Relaxed structures from a DFT study of the reaction Hf(NEtMe)4 → Hf(NEtMe)3* + NEtMe* (dissociative adsorption) on bare α-Al2O3(0001)

They can include metastable forms and reference structures, such as a clean host or a free molecule. Learned potentials proposed many of the starting structures, and made any amorphous part.

A slab (56 Al and 84 O atoms), relaxed in r2SCAN+rVV10 with the first 35 atoms held:
140
Lattice="12.5758 0 0 -6.2879 10.891 0 0 0 27.5" pbc="T T F"
Al 0.001 0 6
Al 8.085 1.556 6
Al 3.594 3.112 6
Al -0.897 4.668 6
Al 7.187 6.224 6
Al 2.696 7.78 6
Al -1.796 9.335 6
O 11.002 0.59 6.137
O 1.299 1.069 6.137
O 3.871 1.453 6.137
O 6.511 2.146 6.137
O 9.383 2.625 6.137
O -0.621 3.009 6.137
O 2.019 3.702 6.137
O 4.892 4.181 6.137
O 7.464 4.565 6.137
O -2.472 5.258 6.137
O 0.401 5.737 6.137
O 2.972 6.121 6.137
O 5.612 6.814 6.137
O -4.091 7.293 6.137
O -1.519 7.677 6.137
O 1.121 8.369 6.137
O 3.994 8.848 6.137
O 6.565 9.233 6.137
O -3.37 9.925 6.137
O -0.498 10.404 6.137
O 2.074 10.789 6.137
Al 5.391 1.038 7.002
Al 0.899 2.594 7.002
Al 8.984 4.149 7.002
Al 4.492 5.705 7.002
Al 0.001 7.261 7.002
Al -4.491 8.817 7.002
Al 3.594 10.373 7.002
Al 2.696 0.519 7.284
Al 10.78 2.075 7.284
Al 6.289 3.631 7.283
Al 1.797 5.187 7.283
Al -2.694 6.742 7.284
Al 5.391 8.298 7.284
Al 0.899 9.854 7.283
O 4.277 0.062 8.281
O 6.792 0.561 8.281
O 9.594 0.934 8.281
O -0.214 1.618 8.281
O 2.301 2.117 8.281
O 5.102 2.49 8.281
O 7.87 3.174 8.281
O 10.385 3.673 8.281
O 0.611 4.045 8.281
O 3.379 4.73 8.281
O 5.894 5.229 8.281
O 8.696 5.601 8.281
O -1.112 6.286 8.281
O 1.402 6.784 8.281
O 4.204 7.157 8.281
O 6.972 7.841 8.281
O -3.089 8.34 8.281
O -0.287 8.713 8.281
O 2.481 9.397 8.281
O 4.995 9.896 8.281
O -4.779 10.269 8.281
Al 0.001 0 9.176
Al 8.085 1.557 9.176
Al 3.594 3.112 9.176
Al -0.897 4.668 9.176
Al 7.187 6.224 9.176
Al 2.696 7.779 9.176
Al -1.795 9.335 9.176
Al 5.39 1.038 9.583
Al 0.899 2.593 9.583
Al 8.984 4.15 9.583
Al 4.493 5.705 9.583
Al 0.001 7.261 9.583
Al -4.49 8.817 9.583
Al 3.594 10.373 9.583
O 8.373 0.104 10.478
O 11.175 0.477 10.478
O 1.115 0.976 10.478
O 3.882 1.66 10.478
O 6.684 2.033 10.478
O 9.199 2.532 10.478
O -0.609 3.216 10.478
O 2.193 3.589 10.478
O 4.708 4.088 10.478
O 7.475 4.772 10.478
O -2.299 5.144 10.478
O 0.216 5.643 10.478
O 2.984 6.328 10.477
O 5.786 6.701 10.478
O 8.301 7.199 10.478
O -1.507 7.883 10.478
O 1.294 8.256 10.478
O 3.809 8.755 10.478
O 6.577 9.439 10.478
O -3.197 9.812 10.478
O -0.682 10.311 10.478
Al 2.696 0.519 11.475
Al 10.78 2.075 11.475
Al 6.289 3.631 11.475
Al 1.797 5.187 11.475
Al -2.694 6.742 11.475
Al 5.391 8.298 11.475
Al 0.899 9.854 11.475
Al 0.001 0 11.757
Al 8.085 1.557 11.757
Al 3.594 3.112 11.757
Al -0.897 4.668 11.757
Al 7.187 6.224 11.757
Al 2.696 7.78 11.757
Al -1.796 9.336 11.757
O 6.965 0.448 12.622
O 9.605 1.14 12.622
O -0.399 1.524 12.622
O 2.474 2.004 12.622
O 5.114 2.696 12.622
O 7.686 3.081 12.622
O -2.017 3.56 12.623
O 0.622 4.252 12.622
O 3.194 4.636 12.622
O 6.067 5.116 12.622
O 8.707 5.808 12.622
O -1.297 6.192 12.622
O 1.576 6.671 12.622
O 4.216 7.364 12.622
O 6.788 7.748 12.622
O -2.916 8.227 12.622
O -0.276 8.92 12.622
O 2.296 9.304 12.622
O 5.169 9.783 12.622
O -4.767 10.476 12.622
O -2.195 10.86 12.622
Al 5.391 1.038 12.762
Al 0.899 2.594 12.762
Al 8.984 4.149 12.762
Al 4.492 5.705 12.762
Al 0.001 7.261 12.76
Al -4.49 8.817 12.762
Al 3.594 10.373 12.76

A slab (56 Al, 12 C, 32 H, 1 Hf, 4 N and 84 O atoms), relaxed in r2SCAN+rVV10 with the first 35 atoms held:
189
Lattice="12.5758 0 0 -6.2879 10.891 0 0 0 27.5" pbc="T T F"
Al 0.001 0 6
Al 8.085 1.556 6
Al 3.594 3.112 6
Al -0.897 4.668 6
Al 7.187 6.224 6
Al 2.696 7.78 6
Al -1.796 9.335 6
O 11.002 0.59 6.137
O 1.299 1.069 6.137
O 3.871 1.453 6.137
O 6.511 2.146 6.137
O 9.383 2.625 6.137
O -0.621 3.009 6.137
O 2.019 3.702 6.137
O 4.892 4.181 6.137
O 7.464 4.565 6.137
O -2.472 5.258 6.137
O 0.401 5.737 6.137
O 2.972 6.121 6.137
O 5.612 6.814 6.137
O -4.091 7.293 6.137
O -1.519 7.677 6.137
O 1.121 8.369 6.137
O 3.994 8.848 6.137
O 6.565 9.233 6.137
O -3.37 9.925 6.137
O -0.498 10.404 6.137
O 2.074 10.789 6.137
Al 5.391 1.038 7.002
Al 0.899 2.594 7.002
Al 8.984 4.149 7.002
Al 4.492 5.705 7.002
Al 0.001 7.261 7.002
Al -4.491 8.817 7.002
Al 3.594 10.373 7.002
Al 2.695 0.52 7.283
Al 10.78 2.075 7.284
Al 6.289 3.631 7.283
Al 1.798 5.186 7.283
Al -2.695 6.741 7.283
Al 5.39 8.298 7.283
Al 0.901 9.854 7.284
O 4.277 0.058 8.288
O 6.79 0.557 8.281
O 9.594 0.931 8.28
O -0.212 1.619 8.279
O 2.301 2.11 8.282
O 5.099 2.489 8.282
O 7.869 3.171 8.283
O 10.381 3.674 8.279
O 0.609 4.048 8.282
O 3.381 4.731 8.271
O 5.891 5.229 8.272
O 8.7 5.605 8.283
O -1.115 6.291 8.279
O 1.404 6.788 8.282
O 4.204 7.154 8.272
O 6.975 7.838 8.281
O -3.086 8.341 8.289
O -0.289 8.715 8.289
O 2.475 9.4 8.283
O 4.998 9.897 8.283
O -4.773 10.268 8.279
Al 0.007 0.002 9.166
Al 8.085 1.551 9.167
Al 3.589 3.118 9.174
Al -0.903 4.672 9.166
Al 7.183 6.216 9.175
Al 2.704 7.781 9.176
Al -1.796 9.335 9.189
Al 5.386 1.038 9.573
Al 0.904 2.597 9.605
Al 8.977 4.155 9.605
Al 4.492 5.705 9.568
Al 0.004 7.265 9.574
Al -4.489 8.81 9.574
Al 3.594 10.366 9.606
O 2.215 3.597 10.439
O 7.456 4.784 10.444
O 3.805 8.731 10.441
O 8.387 0.129 10.494
O 11.181 0.501 10.466
O 1.088 0.974 10.492
O 3.885 1.651 10.486
O 6.677 2.025 10.473
O 9.21 2.518 10.467
O -0.634 3.209 10.461
O 4.708 4.098 10.482
O -2.286 5.124 10.492
O 0.211 5.655 10.469
O 2.993 6.318 10.483
O 5.776 6.698 10.478
O 8.306 7.202 10.489
O -1.495 7.876 10.502
O 1.288 8.259 10.49
O 6.588 9.438 10.468
O -3.209 9.804 10.5
O -0.681 10.325 10.501
Al 10.779 2.078 11.375
Al 2.67 0.534 11.493
Al 6.301 3.634 11.46
Al 1.791 5.17 11.458
Al -2.698 6.707 11.5
Al 5.38 8.307 11.456
Al 0.93 9.867 11.496
Al 12.557 0.011 11.748
Al 8.104 1.573 11.749
Al -0.898 4.644 11.747
Al 3.567 3.107 11.754
Al 7.203 6.205 11.757
Al 2.704 7.805 11.759
Al -1.795 9.333 11.777
O 0.628 4.211 12.526
O 5.138 9.79 12.532
O 6.983 0.47 12.636
Al 5.388 1.039 12.646
O 2.428 2.01 12.59
O 5.104 2.702 12.614
O 7.701 3.099 12.557
O 3.181 4.627 12.627
O 6.066 5.112 12.613
Al 4.483 5.703 12.634
O 8.716 5.756 12.603
O -1.287 6.163 12.642
O 1.585 6.671 12.614
O 4.217 7.37 12.618
O 6.784 7.74 12.615
O -2.912 8.211 12.635
O -0.264 8.93 12.633
O 2.334 9.341 12.604
O -4.797 10.48 12.641
O -2.21 10.861 12.633
O 9.636 1.198 12.719
O -0.452 1.521 12.729
O -1.994 3.515 12.716
Al 0.004 7.26 12.653
Al -4.492 8.814 12.66
Al 0.907 2.617 13.097
Al 8.95 4.133 13.11
Al 3.624 10.362 13.094
Hf 10.792 2.094 14.605
H 8.095 0.076 14.663
H 6.485 4.34 14.719
H 5.75 9.863 14.778
H 3.154 2.056 14.888
N 0.447 2.742 14.924
N 3.908 10.797 14.911
N 9.198 3.736 14.951
H 1.812 4.39 14.97
H 0.125 4.836 15.034
H 4.017 8.05 14.992
H 1.012 0.735 15.147
H -2.051 5.392 15.115
H 7.76 2.243 15.156
H 8.836 5.826 15.219
C 0.845 4.097 15.389
C 2.517 10.677 15.444
C 9.563 5.065 15.516
C 4.957 9.929 15.527
C 1.163 1.679 15.686
C 8.036 3.165 15.673
C 6.805 4.06 15.725
H 2.287 9.638 15.689
C 2.664 1.903 15.85
C 4.502 8.515 15.854
H 5.378 7.912 16.103
H 5.986 3.515 16.2
H 8.607 0.404 16.318
H 3.101 1.018 16.317
H 6.982 4.964 16.31
H 5.391 10.397 16.411
H 2.877 2.757 16.495
H 0.907 4.144 16.476
H -1.198 3.994 16.63
H 9.608 5.039 16.605
H 0.696 1.566 16.668
N 10.817 1.955 16.709
H 8.355 2.895 16.688
H 3.823 8.481 16.709
C -1.361 3.198 17.348
H 10.101 0.097 17.385
C 10.435 1.044 17.786
H -0.428 3.099 17.918
H 10.445 3.548 18.054
H -0.153 0.341 18.349
H 9.569 1.469 18.326
C 11.521 0.737 18.822
H -0.773 1.608 19.412
H 4.86 10.871 19.515

A slab (56 Al, 12 C, 32 H, 1 Hf, 4 N and 84 O atoms), relaxed in r2SCAN+rVV10 with the first 35 atoms held:
189
Lattice="12.5758 0 0 -6.2879 10.891 0 0 0 27.5" pbc="T T F"
Al 0.001 0 6
Al 8.085 1.556 6
Al 3.594 3.112 6
Al -0.897 4.668 6
Al 7.187 6.224 6
Al 2.696 7.78 6
Al -1.796 9.335 6
O 11.002 0.59 6.137
O 1.299 1.069 6.137
O 3.871 1.453 6.137
O 6.511 2.146 6.137
O 9.383 2.625 6.137
O -0.621 3.009 6.137
O 2.019 3.702 6.137
O 4.892 4.181 6.137
O 7.464 4.565 6.137
O -2.472 5.258 6.137
O 0.401 5.737 6.137
O 2.972 6.121 6.137
O 5.612 6.814 6.137
O -4.091 7.293 6.137
O -1.519 7.677 6.137
O 1.121 8.369 6.137
O 3.994 8.848 6.137
O 6.565 9.233 6.137
O -3.37 9.925 6.137
O -0.498 10.404 6.137
O 2.074 10.789 6.137
Al 5.391 1.038 7.002
Al 0.899 2.594 7.002
Al 8.984 4.149 7.002
Al 4.492 5.705 7.002
Al 0.001 7.261 7.002
Al -4.491 8.817 7.002
Al 3.594 10.373 7.002
Al 2.695 0.52 7.283
Al 10.781 2.075 7.285
Al 6.289 3.631 7.283
Al 1.798 5.186 7.282
Al -2.695 6.741 7.283
Al 5.39 8.299 7.283
Al 0.901 9.854 7.283
O 4.277 0.059 8.287
O 6.79 0.557 8.281
O 9.595 0.931 8.282
O -0.211 1.618 8.279
O 2.301 2.11 8.282
O 5.099 2.489 8.283
O 7.869 3.171 8.283
O 10.38 3.674 8.278
O 0.609 4.047 8.282
O 3.382 4.731 8.271
O 5.891 5.229 8.272
O 8.7 5.605 8.283
O -1.115 6.29 8.277
O 1.405 6.788 8.28
O 4.205 7.155 8.271
O 6.975 7.838 8.281
O -3.085 8.34 8.288
O -0.29 8.715 8.288
O 2.475 9.401 8.282
O 4.997 9.899 8.284
O -4.772 10.269 8.28
Al 0.008 0.002 9.169
Al 8.084 1.551 9.168
Al 3.588 3.117 9.176
Al -0.904 4.671 9.163
Al 7.184 6.216 9.176
Al 2.704 7.782 9.174
Al -1.795 9.336 9.188
Al 5.386 1.038 9.576
Al 0.904 2.597 9.607
Al 8.977 4.154 9.605
Al 4.494 5.704 9.566
Al 0.004 7.264 9.57
Al -4.488 8.811 9.575
Al 3.595 10.369 9.606
O 2.22 3.593 10.437
O 7.457 4.785 10.443
O 3.804 8.733 10.439
O 8.388 0.129 10.496
O 11.183 0.505 10.475
O 1.087 0.979 10.496
O 3.884 1.651 10.491
O 6.678 2.026 10.471
O 9.211 2.518 10.47
O -0.64 3.206 10.457
O 4.709 4.099 10.484
O -2.286 5.123 10.49
O 0.211 5.654 10.463
O 2.995 6.317 10.481
O 5.776 6.698 10.478
O 8.306 7.203 10.491
O -1.493 7.872 10.503
O 1.287 8.256 10.487
O 6.585 9.439 10.463
O -3.204 9.803 10.496
O -0.68 10.323 10.498
Al 10.778 2.08 11.381
Al 1.793 5.166 11.45
Al 2.67 0.535 11.49
Al 6.302 3.634 11.462
Al -2.697 6.703 11.498
Al 5.38 8.311 11.454
Al 0.927 9.868 11.493
Al 8.105 1.573 11.75
Al -0.897 4.639 11.74
Al 12.559 0.016 11.755
Al 3.567 3.105 11.763
Al 7.203 6.202 11.758
Al 2.703 7.803 11.756
Al -1.796 9.333 11.775
O 0.635 4.194 12.495
O 5.136 9.794 12.533
O 6.982 0.471 12.635
O 2.433 2.009 12.614
O 5.108 2.703 12.615
O 7.703 3.098 12.559
O 3.18 4.63 12.627
O 6.066 5.112 12.612
Al 4.484 5.705 12.621
O 8.718 5.753 12.602
O -1.283 6.157 12.639
O 1.582 6.667 12.608
Al 0.003 7.261 12.633
O 4.216 7.373 12.614
O 6.783 7.738 12.615
O -2.908 8.207 12.634
O -0.265 8.93 12.63
O 2.326 9.336 12.598
O -4.788 10.468 12.616
O -2.209 10.86 12.635
Al 5.387 1.041 12.662
O 9.641 1.196 12.725
O -1.991 3.513 12.72
Al -4.489 8.805 12.659
O -0.439 1.521 12.766
Al 0.919 2.627 13.135
Al 8.954 4.13 13.116
Al 3.615 10.355 13.091
Hf 10.797 2.076 14.615
H 8.081 0.247 14.673
H 2.142 0.632 14.672
H 6.492 4.389 14.738
H -0.201 4.935 14.74
H 5.557 9.554 14.767
N 0.408 2.897 14.949
H 1.53 4.714 14.862
N 3.86 10.741 14.918
N 9.189 3.74 14.963
H 3.592 7.989 15.001
H 7.736 2.256 15.128
H -2.132 5.456 15.104
C 0.569 4.351 15.239
H 8.739 5.814 15.209
H 0.614 0.188 15.427
C 2.461 10.728 15.436
C 9.501 5.091 15.512
C 4.786 9.73 15.52
C 1.544 0.736 15.577
H 2.119 9.706 15.604
C 8.018 3.161 15.668
C 6.791 4.061 15.736
C 1.281 2.185 15.922
C 4.148 8.389 15.853
H 2.24 2.72 15.954
H 4.944 7.679 16.087
H 5.962 3.495 16.166
H 0.529 4.532 16.316
H 2.08 0.254 16.399
H 8.612 0.41 16.353
H 6.956 4.935 16.369
H 5.285 10.121 16.405
H 9.55 5.086 16.601
N 10.82 1.914 16.709
H 8.326 2.863 16.678
H -1.327 3.985 16.657
H 3.485 8.44 16.719
H 0.839 2.262 16.918
H 10.156 0.031 17.375
C -1.512 3.189 17.367
C 10.56 0.951 17.775
H 0.009 0.196 18.025
H -0.647 3.165 18.039
H 10.197 3.488 17.977
H 9.776 1.36 18.437
C 11.772 0.593 18.638
H -0.417 1.447 19.194
H 5.203 10.72 19.366

A slab (56 Al, 12 C, 32 H, 1 Hf, 4 N and 84 O atoms), relaxed in r2SCAN+rVV10 with the first 35 atoms held:
189
Lattice="12.5758 0 0 -6.2879 10.891 0 0 0 27.5" pbc="T T F"
Al 0.001 0 6
Al 8.085 1.556 6
Al 3.594 3.112 6
Al -0.897 4.668 6
Al 7.187 6.224 6
Al 2.696 7.78 6
Al -1.796 9.335 6
O 11.002 0.59 6.137
O 1.299 1.069 6.137
O 3.871 1.453 6.137
O 6.511 2.146 6.137
O 9.383 2.625 6.137
O -0.621 3.009 6.137
O 2.019 3.702 6.137
O 4.892 4.181 6.137
O 7.464 4.565 6.137
O -2.472 5.258 6.137
O 0.401 5.737 6.137
O 2.972 6.121 6.137
O 5.612 6.814 6.137
O -4.091 7.293 6.137
O -1.519 7.677 6.137
O 1.121 8.369 6.137
O 3.994 8.848 6.137
O 6.565 9.233 6.137
O -3.37 9.925 6.137
O -0.498 10.404 6.137
O 2.074 10.789 6.137
Al 5.391 1.038 7.002
Al 0.899 2.594 7.002
Al 8.984 4.149 7.002
Al 4.492 5.705 7.002
Al 0.001 7.261 7.002
Al -4.491 8.817 7.002
Al 3.594 10.373 7.002
Al 2.695 0.52 7.282
Al 10.78 2.075 7.285
Al 6.289 3.631 7.282
Al 1.797 5.186 7.284
Al -2.695 6.741 7.283
Al 5.39 8.299 7.282
Al 0.901 9.853 7.284
O 4.277 0.059 8.287
O 6.79 0.557 8.281
O 9.593 0.932 8.28
O -0.212 1.621 8.278
O 2.302 2.111 8.282
O 5.099 2.49 8.281
O 7.87 3.17 8.284
O 10.382 3.673 8.281
O 0.609 4.048 8.283
O 3.381 4.732 8.272
O 5.891 5.229 8.271
O 8.701 5.603 8.281
O -1.114 6.29 8.282
O 1.405 6.788 8.286
O 4.203 7.154 8.272
O 6.973 7.838 8.28
O -3.085 8.341 8.287
O -0.289 8.716 8.29
O 2.474 9.4 8.284
O 4.997 9.897 8.281
O -4.774 10.268 8.278
Al 0.006 0.004 9.165
Al 8.085 1.549 9.17
Al 3.588 3.119 9.174
Al -0.902 4.671 9.17
Al 7.185 6.215 9.171
Al 2.705 7.782 9.179
Al -1.796 9.335 9.188
Al 5.388 1.039 9.568
Al 0.904 2.598 9.605
Al 8.979 4.152 9.606
Al 4.491 5.706 9.564
Al 0.006 7.264 9.576
Al -4.491 8.812 9.573
Al 3.594 10.367 9.608
O 2.213 3.598 10.441
O 7.457 4.783 10.44
O 3.804 8.732 10.443
O 8.389 0.129 10.497
O 11.18 0.5 10.462
O 1.088 0.973 10.485
O 3.889 1.651 10.486
O 6.676 2.025 10.473
O 9.214 2.515 10.476
O -0.632 3.212 10.466
O 4.707 4.103 10.481
O -2.285 5.122 10.493
O 0.213 5.653 10.477
O 2.996 6.317 10.49
O 5.773 6.698 10.476
O 8.306 7.202 10.479
O -1.494 7.877 10.501
O 1.29 8.26 10.494
O 6.584 9.44 10.467
O -3.21 9.804 10.496
O -0.681 10.329 10.503
Al 10.785 2.073 11.382
Al 2.666 0.534 11.483
Al 6.303 3.635 11.46
Al 1.788 5.167 11.472
Al -2.698 6.711 11.492
Al 5.378 8.314 11.456
Al 0.935 9.868 11.501
Al 12.552 0.012 11.745
Al 7.201 6.21 11.747
Al 8.113 1.569 11.755
Al 3.565 3.109 11.755
Al -0.896 4.641 11.755
Al 2.704 7.809 11.766
Al -1.795 9.335 11.777
O 5.133 9.799 12.54
O 6.978 0.472 12.626
Al 5.383 1.044 12.607
O 2.425 2.012 12.581
O 5.104 2.707 12.61
O 7.701 3.096 12.558
O 0.624 4.206 12.555
O 3.18 4.629 12.627
O 6.068 5.115 12.605
Al 4.483 5.704 12.598
O 8.713 5.769 12.592
O -1.29 6.165 12.639
O 1.583 6.673 12.618
O 4.219 7.373 12.62
O 6.785 7.744 12.599
O -2.913 8.214 12.632
O -0.264 8.931 12.634
O 2.34 9.345 12.615
O -4.798 10.484 12.637
O -2.214 10.864 12.627
O 9.637 1.188 12.749
O -0.462 1.525 12.705
O -2 3.514 12.72
Al 0.002 7.261 12.652
Al -4.491 8.818 12.665
Al 0.9 2.597 13.099
Al 8.944 4.147 13.092
Al 3.632 10.35 13.15
H 8.019 0.308 14.514
Hf 10.752 2.122 14.623
H 2.884 1.147 14.678
H 4.968 8.242 14.667
H 6.276 9.397 14.749
H 6.577 4.667 14.762
N 0.451 2.628 14.934
N 9.199 3.79 14.927
H 2.077 4.016 15.024
N 3.785 10.821 14.994
H -1.887 5.304 15.05
H 0.524 0.547 15.164
H 7.636 2.44 15.186
H 0.492 4.738 15.162
H 9.055 5.909 15.155
C 5.484 8.931 15.335
C 2.326 10.805 15.341
C 1.08 3.869 15.456
C -2.874 5.083 15.464
H 1.996 9.773 15.491
C 2.473 1.249 15.682
C 0.959 1.428 15.655
C 8.014 3.334 15.687
C 6.88 4.348 15.762
C 4.566 9.97 15.951
H 5.945 8.36 16.146
H 2.705 0.341 16.243
H 8.376 0.489 16.235
H 2.963 2.084 16.187
H 6.017 3.881 16.242
H 7.153 5.225 16.35
H 1.178 3.843 16.542
H -0.96 4.059 16.622
H -2.824 5.067 16.551
H 3.85 9.456 16.6
H 5.16 10.615 16.594
H 0.57 1.446 16.678
N 10.75 2.124 16.738
H 8.334 3.048 16.695
C -1.239 3.307 17.35
H 9.669 0.473 17.462
C 10.157 1.361 17.835
H -0.334 3.073 17.926
H -1.944 3.781 18.052
H 9.367 1.968 18.313
H 11.981 0.383 18.535
C 11.125 0.927 18.941
H 11.505 1.768 19.519
H 10.604 0.263 19.634

A slab (56 Al, 12 C, 32 H, 1 Hf, 4 N and 84 O atoms), relaxed in r2SCAN+rVV10 with the first 35 atoms held:
189
Lattice="12.5758 0 0 -6.2879 10.891 0 0 0 27.5" pbc="T T F"
Al 0.001 0 6
Al 8.085 1.556 6
Al 3.594 3.112 6
Al -0.897 4.668 6
Al 7.187 6.224 6
Al 2.696 7.78 6
Al -1.796 9.335 6
O 11.002 0.59 6.137
O 1.299 1.069 6.137
O 3.871 1.453 6.137
O 6.511 2.146 6.137
O 9.383 2.625 6.137
O -0.621 3.009 6.137
O 2.019 3.702 6.137
O 4.892 4.181 6.137
O 7.464 4.565 6.137
O -2.472 5.258 6.137
O 0.401 5.737 6.137
O 2.972 6.121 6.137
O 5.612 6.814 6.137
O -4.091 7.293 6.137
O -1.519 7.677 6.137
O 1.121 8.369 6.137
O 3.994 8.848 6.137
O 6.565 9.233 6.137
O -3.37 9.925 6.137
O -0.498 10.404 6.137
O 2.074 10.788 6.137
Al 5.39 1.038 7.002
Al 0.899 2.594 7.002
Al 8.984 4.149 7.002
Al 4.492 5.705 7.002
Al 0.001 7.261 7.002
Al -4.49 8.817 7.002
Al 3.594 10.373 7.002
Al 2.695 0.521 7.283
Al 10.78 2.075 7.284
Al 6.29 3.632 7.284
Al 1.798 5.186 7.283
Al -2.695 6.741 7.283
Al 5.39 8.298 7.284
Al 0.901 9.853 7.283
O 4.276 0.06 8.288
O 6.789 0.558 8.281
O 9.595 0.931 8.279
O -0.211 1.62 8.279
O 2.302 2.111 8.285
O 5.1 2.489 8.283
O 7.869 3.17 8.284
O 10.382 3.673 8.279
O 0.61 4.048 8.283
O 3.382 4.732 8.273
O 5.891 5.229 8.273
O 8.7 5.604 8.283
O -1.116 6.291 8.279
O 1.403 6.788 8.281
O 4.205 7.154 8.273
O 6.974 7.839 8.281
O -3.086 8.341 8.287
O -0.291 8.716 8.289
O 2.475 9.399 8.283
O 4.998 9.896 8.283
O -4.774 10.269 8.281
Al 0.006 0.003 9.167
Al 8.087 1.549 9.169
Al 3.591 3.12 9.176
Al -0.903 4.672 9.164
Al 7.183 6.217 9.174
Al 2.704 7.779 9.175
Al -1.798 9.337 9.188
Al 5.389 1.041 9.571
Al 0.906 2.598 9.605
Al 8.975 4.152 9.606
Al 4.493 5.704 9.574
Al 0.004 7.265 9.572
Al -4.491 8.812 9.575
Al 3.594 10.364 9.606
O 2.217 3.598 10.441
O 7.454 4.784 10.446
O 3.807 8.729 10.444
O 8.387 0.127 10.489
O 11.184 0.497 10.466
O 1.086 0.976 10.494
O 3.889 1.651 10.492
O 6.677 2.027 10.478
O 9.213 2.516 10.467
O -0.633 3.207 10.464
O 4.711 4.097 10.485
O -2.286 5.121 10.489
O 0.21 5.655 10.467
O 2.991 6.321 10.481
O 5.777 6.698 10.481
O 8.305 7.203 10.484
O -1.496 7.876 10.501
O 1.286 8.257 10.486
O 6.585 9.438 10.472
O -3.21 9.805 10.497
O -0.684 10.327 10.501
Al 10.778 2.072 11.376
Al 2.668 0.537 11.49
Al 6.308 3.635 11.474
Al 1.795 5.174 11.457
Al -2.699 6.71 11.487
Al 5.378 8.307 11.459
Al 0.93 9.866 11.49
Al 12.551 0.008 11.749
Al -0.899 4.644 11.742
Al 8.111 1.57 11.753
Al 3.572 3.112 11.758
Al 7.2 6.203 11.754
Al 2.705 7.798 11.758
Al -1.798 9.334 11.777
O 0.629 4.222 12.525
O 5.135 9.793 12.549
O 6.98 0.468 12.623
Al 5.386 1.038 12.615
O 2.427 2.016 12.592
O 5.109 2.704 12.619
O 7.724 3.102 12.562
O 3.184 4.632 12.632
O 6.074 5.113 12.633
O 8.72 5.761 12.587
O -1.292 6.162 12.638
O 1.58 6.671 12.611
Al -0.001 7.259 12.643
O 4.217 7.37 12.631
O 6.785 7.738 12.612
O -2.915 8.212 12.633
O -0.267 8.929 12.632
O 2.328 9.331 12.595
O -4.797 10.48 12.634
O -2.214 10.861 12.632
O 9.644 1.175 12.711
O -0.456 1.522 12.733
O -1.984 3.506 12.718
Al 4.49 5.702 12.676
Al -4.495 8.815 12.664
Al 0.904 2.63 13.087
Al 8.975 4.148 13.11
Al 3.615 10.339 13.115
H 1.29 0.77 14.614
Hf 10.794 2.055 14.605
H 5.556 8.572 14.672
H 8.041 0.799 14.802
H 0.466 4.753 14.772
H -3.562 6.574 14.759
N 0.429 2.665 14.909
N 9.182 3.752 14.949
H 1.723 9.948 14.915
N 3.694 10.785 14.956
H 3.187 2.35 15.09
H 7.168 4.438 15.128
H -1.696 4.969 15.104
H 7.351 2.703 15.197
H 6.352 10.044 15.203
C 2.235 10.841 15.289
C 1.221 1.495 15.433
C 7.812 3.639 15.509
C 0.706 3.99 15.513
C 5.652 9.265 15.507
H 1.768 4.105 15.737
C -2.633 4.825 15.652
C -3.331 6.179 15.748
C 2.642 1.815 15.872
C 4.311 9.841 15.92
H 3.163 0.872 16.053
H 3.609 9.008 16.061
H 0.696 0.99 16.243
H -2.659 6.88 16.248
H 8.329 6.121 16.337
H 8.374 0.009 16.365
H 0.133 4.186 16.419
H 6.088 8.735 16.358
H 7.818 3.697 16.599
H 8.831 1.907 16.69
N 10.94 2.067 16.709
H -2.371 4.472 16.656
H 2.674 2.399 16.794
H 4.397 10.351 16.885
H 0.316 2.537 17.347
C 9.659 1.936 17.386
C -0.64 2.248 17.762
H 9.586 1.029 18
H -0.051 0.176 18.085
H 9.483 2.79 18.061
H -0.955 3.091 18.404
C -0.401 1.034 18.664
H 11.281 0.73 19.208
H 0.365 1.276 19.404
